Relaxed crystal structures

Pt2Te2Se (R-3m), relaxed in r2SCAN+rVV10:
{"group": "R-3m", "cell": {"a": 3.923, "c": 51.297}, "sites": [["Pt", "6c", 0, 0, 0.0533], ["Pt", "6c", 0, 0, 0.1521], ["Te", "6c", 0, 0, 0.3602], ["Te", "6c", 0, 0, 0.4607], ["Se", "6c", 0, 0, 0.2551]]}

TeSe2 (Pbca), no spin, relaxed in r2SCAN+rVV10:
{"group": "Pbca", "cell": {"a": 6.221, "b": 6.305, "c": 9.521}, "sites": [["Te", "4a", 0, 0, 0], ["Se", "8c", 0.078, 0.0818, 0.4003]]}

As4TeSe5 (P1), relaxed in r2SCAN+rVV10:
{"group": "P1", "cell": {"a": 6.544, "b": 6.532, "c": 7.846, "alpha": 97.36, "beta": 98.56, "gamma": 120.49}, "sites": [["As", "1a", 0.328, 0.672, 0.003], ["As", "1a", 0.6693, 0.3127, 1.0012], ["Se", "1a", 0.5895, 0.926, 0.8308], ["Se", "1a", 0.9293, 0.5792, 0.8372], ["Te", "1a", 0.2499, 0.2519, 0.8427], ["As", "1a", 0.1438, 0.8215, 0.4988], ["As", "1a", 0.4863, 0.4969, 0.5028], ["Se", "1a", 0.4078, 0.1073, 0.3444], ["Se", "1a", 0.7595, 0.7534, 0.3307], ["Se", "1a", 0.109, 0.4485, 0.346]]}

As4TeSe5 (P1), relaxed in r2SCAN:
{"group": "P1", "cell": {"a": 6.547, "b": 6.536, "c": 8.875, "alpha": 96.38, "beta": 97.43, "gamma": 120.04}, "sites": [["As", "1a", 0.328, 0.672, 0.003], ["As", "1a", 0.6805, 0.3051, 0.0031], ["Se", "1a", 0.5756, 0.9238, 0.8433], ["Se", "1a", 0.9371, 0.5636, 0.8509], ["Te", "1a", 0.2799, 0.2694, 0.8691], ["As", "1a", 0.1329, 0.831, 0.501], ["As", "1a", 0.4818, 0.5035, 0.5021], ["Se", "1a", 0.388, 0.118, 0.3589], ["Se", "1a", 0.7542, 0.7412, 0.3444], ["Se", "1a", 0.1255, 0.4828, 0.3649]]}

As4TeSe5 (Cm), relaxed in r2SCAN+rVV10:
{"group": "Cm", "cell": {"a": 6.439, "b": 11.262, "c": 7.856, "beta": 90.02}, "sites": [["As", "4b", 0, 0.3268, 0], ["Se", "4b", 0.1782, 0.1712, 0.84], ["Te", "2a", 0.6805, 0, 0.8313], ["As", "4b", -0.0008, 0.3335, 0.4984], ["Se", "4b", 0.8235, 0.1748, 0.3405], ["Se", "2a", 0.3493, 0, 0.3423]]}

B4TeSe5 (P1), relaxed in r2SCAN+rVV10:
{"group": "P1", "cell": {"a": 9.124, "b": 8.823, "c": 4.233, "alpha": 99.59, "beta": 62.8, "gamma": 121.31}, "sites": [["B", "1a", 0.232, 0.056, 0], ["B", "1a", 0.9117, 0.1517, 0.014], ["B", "1a", 0.8289, 0.7557, 0.0066], ["B", "1a", 0.6534, 0.3131, 0.0052], ["Te", "1a", 0.1891, 0.2723, 0.0073], ["Se", "1a", 0.7265, 0.9074, 0.0266], ["Se", "1a", 0.0615, 0.801, -0.0027], ["Se", "1a", 0.4549, 0.0717, 0.004], ["Se", "1a", 0.8821, 0.3576, 0.0203], ["Se", "1a", 0.6232, 0.5156, 1.0013]]}

As2TeSe2 (Cmc21), relaxed in r2SCAN+rVV10:
{"group": "Cmc2_1", "cell": {"a": 11.515, "b": 6.463, "c": 7.844}, "sites": [["As", "8b", 0.3276, 0.0004, 0], ["Se", "8b", 0.1737, 0.1793, 0.8404], ["Te", "4a", 0, 0.6754, 0.8316]]}

As4TeSe5 (P-1), relaxed in r2SCAN+rVV10:
{"group": "P-1", "cell": {"a": 12.304, "b": 10.03, "c": 4.366, "alpha": 89.36, "beta": 90.5, "gamma": 90.77}, "sites": [["As", "2i", 0.2719, 0.1945, 0.8906], ["As", "2i", 0.4928, 0.3242, 0.381], ["Se", "2i", 0.4074, 0.1194, 0.5349], ["Se", "2i", 0.3528, 0.4059, 0.0284], ["Te", "2i", 0.1236, 0.3078, 0.5307], ["As", "2i", 0.7641, 0.3013, 0.3873], ["As", "2i", 0.9823, 0.1703, 0.8754], ["Se", "2i", 0.9019, 0.3756, 0.027], ["Se", "2i", 0.8406, 0.0893, 0.5289], ["Se", "2i", 0.6221, 0.2045, 0.0639]]}

As4TeSe5 (P-1), relaxed in r2SCAN+rVV10:
{"group": "P-1", "cell": {"a": 12.193, "b": 10.183, "c": 4.345, "alpha": 91.19, "beta": 89.85, "gamma": 90.4}, "sites": [["As", "2i", 0.2635, 0.1923, 0.8823], ["As", "2i", 0.4971, 0.3172, 0.4076], ["Se", "2i", 0.4026, 0.1175, 0.5229], ["Te", "2i", 0.3472, 0.42, 0.0431], ["Se", "2i", 0.1223, 0.2917, 0.5636], ["As", "2i", 0.7691, 0.2951, 0.401], ["As", "2i", 0.9908, 0.1716, 0.8806], ["Se", "2i", 0.9066, 0.3734, 0.0441], ["Se", "2i", 0.8495, 0.0881, 0.531], ["Se", "2i", 0.6269, 0.1963, 0.0757]]}
